Relaxed structures: Pnma InSbS3(001) on I4/mmm Ba4Sb2O(001)

4 cells of InSbS3(001) on 5 of Ba4Sb2O(001), with [010] along [1-10]; the film is strained by −0.3% and −3.0% in the plane and +1.7% along its normal. The learned potential PET-MAD placed the film on the substrate, for up to three pairs of terminations. DFT then relaxed up to 6 Å on each side of the interface, with the rest of the substrate held and the rest of the film rigid, and the same atoms of each slab alone.

The interface (60 Ba, 24 In, 15 O, 72 S and 54 Sb atoms), relaxed in r2SCAN+rVV10:
225
Lattice="5.2513 5.2513 0 -15.7538 10.5025 0 0 0 60.48" pbc="T T F"
Ba 0 0.003 7.332
Ba -5.251 5.254 7.332
Ba 0 5.254 7.332
Ba -10.503 10.506 7.332
Ba -5.251 10.506 7.332
Sb -2.625 2.626 7.899
Sb 2.627 2.626 7.899
Sb -7.876 7.878 7.899
Sb -2.625 7.878 7.899
Sb -7.876 13.129 7.899
O -5.246 5.254 9.967
O 0.006 5.254 9.967
O -15.748 10.505 9.967
O -10.497 10.505 9.967
O -5.246 10.505 9.967
Ba 0.003 2.629 10.319
Ba -2.628 5.251 10.316
Ba 2.623 5.251 10.316
Ba -10.5 7.88 10.319
Ba -5.248 7.88 10.319
Ba 0.003 7.88 10.319
Ba -13.131 10.502 10.316
Ba -7.879 10.502 10.316
Ba -2.628 10.502 10.316
Ba -10.5 13.131 10.319
Sb -2.626 2.626 12.953
Sb 2.626 2.626 12.953
Sb -7.877 7.877 12.953
Sb -2.626 7.877 12.953
Sb -7.877 13.128 12.953
Ba 0 0 13.553
Ba -5.251 5.251 13.553
Ba 0 5.251 13.553
Ba -10.502 10.502 13.553
Ba -5.251 10.502 13.553
Ba -2.626 2.626 16.452
Ba 2.626 2.626 16.452
Ba -7.877 7.877 16.452
Ba -2.626 7.877 16.452
Ba -7.877 13.128 16.452
Sb 0 0 17.052
Sb -5.251 5.251 17.052
Sb 0 5.251 17.052
Sb -10.502 10.502 17.052
Sb -5.251 10.502 17.052
O -2.626 2.626 19.56
Ba 0 2.626 19.56
O 2.626 2.626 19.56
Ba -7.877 5.251 19.56
Ba -2.626 5.251 19.56
Ba 2.626 5.251 19.56
Ba -10.502 7.877 19.56
O -7.877 7.877 19.56
Ba -5.251 7.877 19.56
O -2.626 7.877 19.56
Ba 0 7.877 19.56
Ba -13.128 10.502 19.56
Ba -7.877 10.502 19.56
Ba -10.502 13.128 19.56
O -7.877 13.128 19.56
Sb 0 0 22.068
Sb -5.251 5.251 22.068
Sb 0 5.251 22.068
Sb -10.502 10.502 22.068
Sb -5.251 10.502 22.068
Ba -2.626 2.626 22.668
Ba 2.626 2.626 22.668
Ba -7.877 7.877 22.668
Ba -2.626 7.877 22.668
Ba -7.877 13.128 22.668
Ba 0 0 25.567
Ba -5.251 5.251 25.567
Ba 0 5.251 25.567
Ba -10.502 10.502 25.567
Ba -5.251 10.502 25.567
Sb -2.626 2.626 26.167
Sb 2.626 2.626 26.167
Sb -7.877 7.877 26.167
Sb -2.626 7.877 26.167
Sb -7.877 13.128 26.167
O 0.032 5.229 28.205
O -10.533 10.538 28.192
O -0.001 0.017 28.261
O -5.23 5.193 28.336
Ba -2.59 10.438 28.531
Ba -13.127 10.466 28.55
Ba -10.444 13.138 28.542
Ba 0.006 2.652 28.643
Ba 2.639 5.274 28.637
Ba -5.22 7.81 28.588
Ba -10.545 7.938 28.609
Ba -7.916 10.556 28.591
Ba -2.608 5.222 28.738
O -5.252 10.512 28.67
Ba 0.005 7.806 28.763
Sb -7.959 8.005 30.999
Sb -12.868 12.934 31.018
Sb -2.732 7.9 31.072
Sb -7.801 13.063 31.193
Sb -2.564 2.695 31.463
Ba -5.208 10.526 31.486
Ba -5.808 5.253 32.244
Ba -10.05 15.444 32.296
Sb 1.277 4.077 32.483
Ba -10.535 10.683 32.568
Ba -1.757 5.738 33.583
Sb -8.135 8.27 33.831
S -8.398 5.855 33.986
S -5.727 8.728 34.026
S 0.494 2.28 34.07
S 3.125 4.842 34.052
Sb -2.053 2.071 34.377
S -4.844 5.282 35.156
S -11.648 11.889 35.245
S -9.106 14.607 35.245
S -2.444 8.075 35.338
Sb -5.821 11.171 35.292
In -7.314 5.153 36.35
In -4.816 7.618 36.343
In -14.084 11.717 36.391
In -11.454 14.302 36.425
S -1.51 4.468 36.601
S 1.021 7.038 36.581
S -8.001 10.92 36.646
S -10.678 8.315 36.652
S -0.847 1.06 36.945
S -7.287 7.58 36.938
S -4.647 10.181 37.184
S 1.938 3.562 37.258
In -3.984 4.267 37.439
In -10.732 10.922 37.437
In -8.005 13.52 37.356
In -1.452 6.99 37.508
S -3.789 6.648 38.432
S -1.103 9.338 38.427
S -12.987 10.539 38.431
S -10.266 13.174 38.42
Sb 2.012 6.129 38.728
Sb -0.603 3.527 38.803
Sb -9.775 7.44 38.921
Sb -7.15 10.051 39.033
S -3.017 3.292 39.637
S -0.392 5.918 39.637
S -9.582 9.856 39.637
S -6.956 12.482 39.637
S -6.298 6.567 40.777
S -3.673 9.193 40.777
S -15.488 10.506 40.777
S -12.863 13.131 40.777
Sb -3.89 6.788 41.558
Sb -1.264 9.413 41.558
Sb -13.08 10.726 41.558
Sb -10.454 13.352 41.558
S -0.475 3.362 42.011
S 2.15 5.988 42.011
S -9.665 7.3 42.011
S -7.039 9.926 42.011
In -0.769 1.03 43
In 1.857 3.656 43
In -7.333 7.594 43
In -4.707 10.22 43
S -4.005 4.3 43.406
S -1.38 6.926 43.406
S -10.569 10.864 43.406
S -7.944 13.49 43.406
S -7.383 5.027 43.78
S -4.758 7.652 43.78
S -13.948 11.591 43.78
S -11.322 14.216 43.78
In -1.433 4.35 44.184
In 1.192 6.976 44.184
In -10.623 8.289 44.184
In -7.997 10.914 44.184
S -1.727 2.021 45.172
S 0.898 4.646 45.172
S -8.291 8.585 45.172
S -5.666 11.211 45.172
Sb -4.874 5.158 45.625
Sb -2.248 7.784 45.625
Sb -11.438 11.722 45.625
Sb -8.812 14.348 45.625
S -2.464 5.378 46.409
S 0.162 8.004 46.409
S -11.653 9.316 46.409
S -9.028 11.942 46.409
S 0.815 2.097 47.558
S 3.44 4.723 47.558
S -8.375 6.036 47.558
S -5.749 8.662 47.558
Sb -1.605 1.892 48.293
Sb 1.02 4.518 48.293
Sb -8.169 8.456 48.293
Sb -5.544 11.082 48.293
S -4.996 5.281 48.805
S -2.37 7.906 48.805
S -11.56 11.845 48.805
S -8.934 14.47 48.805
In -7.325 4.984 49.773
In -4.699 7.61 49.773
In -13.889 11.548 49.773
In -11.263 14.174 49.773
S -1.546 4.46 50.183
S 1.079 7.085 50.183
S -10.736 8.398 50.183
S -8.111 11.024 50.183
S -0.754 1.042 50.494
S 1.871 3.668 50.494
S -7.318 7.606 50.494
S -4.693 10.232 50.494
In -4.126 4.414 51.108
In -1.5 7.04 51.108
In -10.69 10.978 51.108
In -8.064 13.604 51.108
S -3.852 6.765 52.02
S -1.226 9.391 52.02
S -13.042 10.704 52.02
S -10.416 13.329 52.02
Sb -0.596 3.511 52.248
Sb 2.029 6.136 52.248
Sb -9.786 7.449 52.248
Sb -7.16 10.075 52.248
S -2.949 3.238 53.207
S -0.324 5.863 53.207
S -9.513 9.802 53.207
S -6.888 12.428 53.207

The strained slab of Pnma InSbS3(001) alone (24 In, 72 S and 24 Sb atoms), relaxed in r2SCAN+rVV10:
120
Lattice="5.2513 5.2513 0 -15.7538 10.5025 0 0 0 33.6" pbc="T T F"
S 0.765 2.133 7.145
S 3.391 4.759 7.145
S -8.425 6.072 7.145
S -5.799 8.697 7.145
Sb -1.578 1.85 8.115
Sb 1.047 4.476 8.115
Sb -8.143 8.415 8.114
Sb -5.517 11.041 8.114
S -4.896 5.167 8.351
S -2.27 7.793 8.351
S -11.459 11.731 8.351
S -8.834 14.357 8.351
In -7.252 4.898 9.255
In -4.627 7.524 9.255
In -13.816 11.462 9.255
In -11.19 14.088 9.255
S -1.439 4.337 9.889
S 1.187 6.962 9.889
S -10.628 8.275 9.889
S -8.003 10.901 9.889
S -0.633 0.905 10.172
S 1.992 3.53 10.172
S -7.198 7.47 10.171
S -4.572 10.095 10.171
In -4.056 4.327 10.607
In -1.43 6.953 10.607
In -10.62 10.891 10.606
In -7.994 13.517 10.606
S -3.765 6.662 11.565
S -1.14 9.288 11.564
S -12.955 10.6 11.565
S -10.329 13.226 11.564
Sb -0.596 3.495 12.103
Sb 2.029 6.121 12.103
Sb -9.786 7.434 12.103
Sb -7.16 10.059 12.103
S -3.01 3.284 12.838
S -0.385 5.909 12.838
S -9.574 9.848 12.838
S -6.949 12.473 12.838
S -6.291 6.559 13.977
S -3.666 9.184 13.977
S -15.481 10.497 13.977
S -12.855 13.123 13.977
Sb -3.883 6.779 14.758
Sb -1.257 9.405 14.758
Sb -13.072 10.718 14.758
Sb -10.447 13.343 14.758
S -0.468 3.353 15.211
S 2.157 5.979 15.211
S -9.658 7.292 15.211
S -7.032 9.918 15.211
In -0.761 1.022 16.2
In 1.864 3.647 16.2
In -7.326 7.586 16.2
In -4.7 10.211 16.2
S -3.998 4.292 16.607
S -1.373 6.917 16.607
S -10.562 10.856 16.607
S -7.937 13.481 16.607
S -7.376 5.018 16.981
S -4.751 7.644 16.981
S -13.941 11.582 16.981
S -11.315 14.208 16.981
In -1.426 4.342 17.384
In 1.199 6.967 17.384
In -10.616 8.28 17.384
In -7.99 10.906 17.384
S -1.72 2.012 18.373
S 0.905 4.638 18.373
S -8.284 8.576 18.373
S -5.659 11.202 18.373
Sb -4.866 5.15 18.825
Sb -2.241 7.775 18.825
Sb -11.431 11.714 18.825
Sb -8.805 14.339 18.825
S -2.456 5.369 19.61
S 0.169 7.995 19.61
S -11.646 9.308 19.61
S -9.021 11.933 19.61
S 0.822 2.089 20.758
S 3.447 4.715 20.758
S -8.368 6.027 20.758
S -5.742 8.653 20.758
Sb -1.598 1.884 21.494
Sb 1.027 4.509 21.494
Sb -8.162 8.448 21.494
Sb -5.537 11.073 21.494
S -4.989 5.272 22.005
S -2.363 7.898 22.005
S -11.553 11.836 22.005
S -8.927 14.462 22.005
In -7.317 4.976 22.973
In -4.692 7.601 22.973
In -13.882 11.54 22.973
In -11.256 14.165 22.973
S -1.539 4.451 23.384
S 1.086 7.077 23.384
S -10.729 8.389 23.384
S -8.104 11.015 23.384
S -0.747 1.034 23.694
S 1.878 3.659 23.694
S -7.311 7.598 23.694
S -4.686 10.223 23.694
In -4.119 4.406 24.308
In -1.493 7.032 24.308
In -10.683 10.97 24.308
In -8.057 13.596 24.308
S -3.845 6.757 25.221
S -1.219 9.382 25.221
S -13.035 10.695 25.221
S -10.409 13.321 25.221
Sb -0.589 3.502 25.448
Sb 2.037 6.128 25.448
Sb -9.779 7.44 25.448
Sb -7.153 10.066 25.448
S -2.942 3.229 26.407
S -0.317 5.855 26.407
S -9.506 9.793 26.407
S -6.881 12.419 26.407
